Relaxed structures: Cmcm ZrSi(010) on P-62m TaN(10-11)

4 cells of ZrSi(010) on 2 of TaN(10-11), with [101] along [1-210]; the film is strained by +0.8% and −2.3% in the plane and +0.4% along its normal. The learned potential PET-MAD placed the film on the substrate, for up to three pairs of terminations. DFT then relaxed up to 6 Å on each side of the interface, with the rest of the substrate held and the rest of the film rigid, and the same atoms of each slab alone.

The interface (30 N, 24 Si, 30 Ta and 24 Zr atoms), relaxed in r2SCAN+rVV10:
108
Lattice="5.1927 0 0 0 10.7074 0 0 0 40.32" pbc="T T F"
N 0.972 4.712 7.12
N 3.568 10.066 7.12
Ta 0.039 3.071 7.719
Ta 2.635 8.425 7.719
N 0.6 1.016 7.906
N 3.196 6.369 7.906
Ta 2.591 0.841 8
Ta 5.188 6.194 8
Ta 2.62 4.362 8.375
Ta 0.024 9.716 8.375
N 3.585 2.397 8.92
N 0.989 7.751 8.92
N 1.011 3.247 9.493
N 3.607 8.601 9.493
Ta 5.19 1.418 10.024
Ta 2.594 6.772 10.024
N 3.156 4.728 10.422
Ta 5.182 4.753 10.415
N 0.559 10.082 10.422
Ta 2.585 10.106 10.415
Ta 2.6 2.679 10.821
Ta 0.004 8.033 10.821
N 3.611 0.853 11.383
N 1.015 6.206 11.383
N 1.013 1.682 11.915
N 3.61 7.036 11.915
Ta 2.596 5.2 12.465
Ta 0 10.553 12.465
Ta 0 3.152 12.872
N 3.153 3.152 12.872
N 0.557 8.506 12.872
Ta 2.596 8.506 12.872
Ta 2.595 1.101 13.28
Ta 5.185 6.465 13.274
N 1.016 4.637 13.817
N 3.614 9.982 13.834
N 3.597 5.463 14.348
N 1.023 0.086 14.357
Ta 2.591 3.617 14.906
Ta 5.19 8.973 14.926
Ta 0.005 1.58 15.283
N 3.164 1.57 15.306
N 0.547 6.932 15.311
Ta 2.584 6.94 15.319
Ta 5.17 4.885 15.698
Ta 2.607 10.235 15.748
N 1.026 3.063 16.206
N 3.629 8.407 16.266
N 3.56 3.893 16.792
N 0.989 9.226 16.814
Ta 2.603 2.008 17.356
Ta 5.148 7.32 17.382
N 0.468 5.355 17.697
Ta 0.02 0.049 17.768
N 3.214 0.001 17.793
Ta 2.507 5.371 17.764
Ta 0.007 3.328 18.068
Ta 2.574 8.665 18.136
N 1.018 1.619 18.502
N 3.491 6.837 18.838
Si 3.603 2.54 19.995
Si 4.484 7.949 20.034
Si 1.882 4.344 20.108
Si 1.011 9.764 20.069
Zr 4.461 5.211 20.344
Zr 1.864 7.175 20.548
Zr 3.566 10.409 20.496
Zr 1.007 1.837 20.606
Zr 3.918 2.1 22.734
Zr 4.088 7.476 22.723
Zr 1.338 10.116 22.735
Zr 1.476 4.774 22.753
Si 4.056 4.783 23.326
Si 3.943 10.152 23.334
Si 1.349 2.104 23.375
Si 1.473 7.439 23.355
Si 0.107 0.766 24.93
Si 2.704 3.443 24.93
Si 0.107 6.12 24.93
Si 2.704 8.797 24.93
Zr 2.705 0.767 25.617
Zr 0.108 3.443 25.617
Zr 2.705 6.12 25.617
Zr 0.108 8.797 25.617
Zr 0.107 0.767 27.688
Zr 2.703 3.444 27.688
Zr 0.107 6.121 27.688
Zr 2.703 8.797 27.688
Si 2.704 0.766 28.376
Si 0.107 3.443 28.376
Si 2.704 6.12 28.376
Si 0.107 8.797 28.376
Si 4 2.104 29.929
Si 1.404 4.781 29.929
Si 4 7.457 29.929
Si 1.404 10.134 29.929
Zr 1.404 2.101 30.552
Zr 4 4.778 30.552
Zr 1.404 7.455 30.552
Zr 4 10.132 30.552
Zr 3.998 2.098 32.725
Zr 1.402 4.774 32.725
Zr 3.998 7.451 32.725
Zr 1.402 10.128 32.725
Si 1.401 2.097 33.26
Si 3.997 4.774 33.26
Si 1.401 7.451 33.26
Si 3.997 10.128 33.26

The strained slab of Cmcm ZrSi(010) alone (24 Si and 24 Zr atoms), relaxed in r2SCAN+rVV10:
48
Lattice="5.1927 0 0 0 10.7074 0 0 0 26.88" pbc="T T F"
Si 3.962 2.09 6.761
Si 1.366 4.767 6.761
Si 3.962 7.444 6.761
Si 1.366 10.121 6.761
Zr 1.366 2.09 7.341
Zr 3.962 4.767 7.341
Zr 1.366 7.444 7.341
Zr 3.962 10.121 7.341
Zr 3.963 2.091 9.52
Zr 1.366 4.767 9.52
Zr 3.963 7.444 9.52
Zr 1.366 10.121 9.52
Si 1.366 2.09 10.127
Si 3.963 4.767 10.127
Si 1.366 7.444 10.127
Si 3.963 10.121 10.127
Si 0.068 0.752 11.716
Si 2.664 3.429 11.716
Si 0.068 6.106 11.716
Si 2.664 8.783 11.716
Zr 2.665 0.753 12.402
Zr 0.069 3.429 12.402
Zr 2.665 6.106 12.402
Zr 0.069 8.783 12.402
Zr 0.067 0.753 14.474
Zr 2.664 3.43 14.474
Zr 0.067 6.107 14.474
Zr 2.664 8.783 14.474
Si 2.664 0.752 15.161
Si 0.068 3.429 15.161
Si 2.664 6.106 15.161
Si 0.068 8.783 15.161
Si 3.961 2.09 16.714
Si 1.365 4.766 16.714
Si 3.961 7.443 16.714
Si 1.365 10.12 16.714
Zr 1.364 2.087 17.338
Zr 3.96 4.764 17.338
Zr 1.364 7.441 17.338
Zr 3.96 10.117 17.338
Zr 3.959 2.083 19.51
Zr 1.362 4.76 19.51
Zr 3.959 7.437 19.51
Zr 1.362 10.114 19.51
Si 1.361 2.083 20.046
Si 3.958 4.76 20.046
Si 1.361 7.437 20.046
Si 3.958 10.114 20.046
